Relaxed structures: Au(111) on MgO(110) (rock salt structure)

The metal film is strained to fit the substrate, and the learned potential PET-MAD placed it. DFT then relaxed the substrate's upper half and the film's two nearest planes, with the rest of the film rigid.

The substrate's slab alone (36 Mg and 36 O atoms), relaxed in r2SCAN+rVV10:
72
Lattice="2.9665 4.1952 0 -11.8659 8.3904 0 0 0 27.9447" pbc="T T F"
O -2.969 2.1 5.5
O -0.003 2.1 5.5
O -8.902 6.295 5.5
O -5.936 6.295 5.5
O -2.969 6.295 5.5
O -8.902 10.49 5.5
Mg -2.969 4.195 5.569
Mg -0.003 4.195 5.569
Mg 2.964 4.195 5.569
Mg -8.902 8.39 5.569
Mg -5.935 8.39 5.569
Mg -2.969 8.39 5.569
Mg -1.484 2.097 6.87
Mg 1.482 2.097 6.87
O -4.452 4.196 6.916
O -1.485 4.196 6.916
O 1.481 4.196 6.916
Mg -7.417 6.293 6.87
Mg -4.451 6.293 6.87
Mg -1.484 6.293 6.87
O -10.384 8.391 6.916
O -7.418 8.391 6.916
O -4.452 8.391 6.916
Mg -7.417 10.488 6.87
Mg 0 0 8.44
O -2.967 2.098 8.44
O 0 2.098 8.44
Mg -5.933 4.195 8.44
Mg -2.967 4.195 8.44
Mg 0 4.195 8.44
O -8.899 6.293 8.44
O -5.933 6.293 8.44
O -2.967 6.293 8.44
Mg -8.899 8.39 8.44
Mg -5.933 8.39 8.44
O -8.899 10.488 8.44
Mg -1.484 2.098 9.87
Mg 1.482 2.098 9.87
O -4.451 4.195 9.888
O -1.484 4.195 9.888
O 1.482 4.195 9.888
Mg -7.417 6.293 9.87
Mg -4.451 6.293 9.87
Mg -1.484 6.293 9.87
O -10.384 8.39 9.888
O -7.417 8.39 9.888
O -4.451 8.39 9.888
Mg -7.417 10.488 9.87
O -0.002 2.098 11.402
O -5.934 6.293 11.402
O -2.968 6.293 11.402
O -0.002 6.293 11.402
O -8.901 10.488 11.402
O -5.934 10.488 11.402
Mg -2.968 4.195 11.456
Mg -0.002 4.195 11.456
Mg 2.965 4.195 11.456
Mg -8.901 8.39 11.456
Mg -5.935 8.39 11.456
Mg -2.968 8.39 11.456
Mg -1.485 2.098 12.739
Mg 1.482 2.098 12.739
Mg -7.418 6.293 12.739
Mg -4.451 6.293 12.739
Mg -1.485 6.293 12.739
Mg -7.418 10.488 12.739
O -4.451 4.195 12.82
O -1.485 4.195 12.82
O 1.482 4.195 12.82
O -10.384 8.39 12.82
O -7.418 8.39 12.82
O -4.451 8.39 12.82

The strained film alone (40 Au atoms), relaxed in r2SCAN+rVV10:
40
Lattice="2.9665 4.1952 0 -11.8659 8.3904 0 0 0 27.9447" pbc="T T F"
Au -1.871 1.774 15.217
Au 0.799 3.032 15.217
Au -4.244 3.452 15.217
Au -1.574 4.71 15.217
Au -6.617 5.13 15.217
Au -3.948 6.389 15.217
Au -8.991 6.808 15.217
Au -6.321 8.067 15.217
Au -11.364 8.486 15.217
Au -8.694 9.745 15.217
Au -0.898 3.151 17.547
Au 1.771 4.409 17.547
Au -3.271 4.829 17.547
Au -0.602 6.087 17.547
Au -5.645 6.507 17.547
Au -2.975 7.766 17.547
Au -8.018 8.185 17.547
Au -5.348 9.444 17.547
Au -10.391 9.863 17.547
Au -7.721 11.122 17.547
Au -0.216 1.598 19.843
Au -2.59 3.276 19.843
Au 0.08 4.535 19.843
Au -4.963 4.954 19.843
Au -2.293 6.213 19.843
Au -7.336 6.632 19.843
Au -4.666 7.891 19.843
Au -9.709 8.311 19.843
Au -7.039 9.569 19.843
Au -9.412 11.247 19.843
Au -1.897 1.738 22.211
Au 0.772 2.997 22.211
Au -4.271 3.416 22.211
Au -1.601 4.675 22.211
Au -6.644 5.094 22.211
Au -3.974 6.353 22.211
Au -9.017 6.772 22.211
Au -6.347 8.031 22.211
Au -11.39 8.45 22.211
Au -8.72 9.709 22.211
